Relaxed crystal structures

Zn3Ga2Ge3N8 (P-4), relaxed in r2SCAN:
{"group": "P-4", "cell": {"a": 4.535, "c": 8.811}, "sites": [["Ga", "1a", 0, 0, 0], ["Ga", "1c", 0.5, 0.5, 0], ["Ge", "1b", 0, 0, 0.5], ["Zn", "1d", 0.5, 0.5, 0.5], ["Zn", "2g", 0, 0.5, 0.2512], ["Ge", "2g", 0, 0.5, 0.7489], ["N", "4h", 0.2682, 0.236, 0.1253], ["N", "4h", 0.252, 0.7799, 0.3759]]}
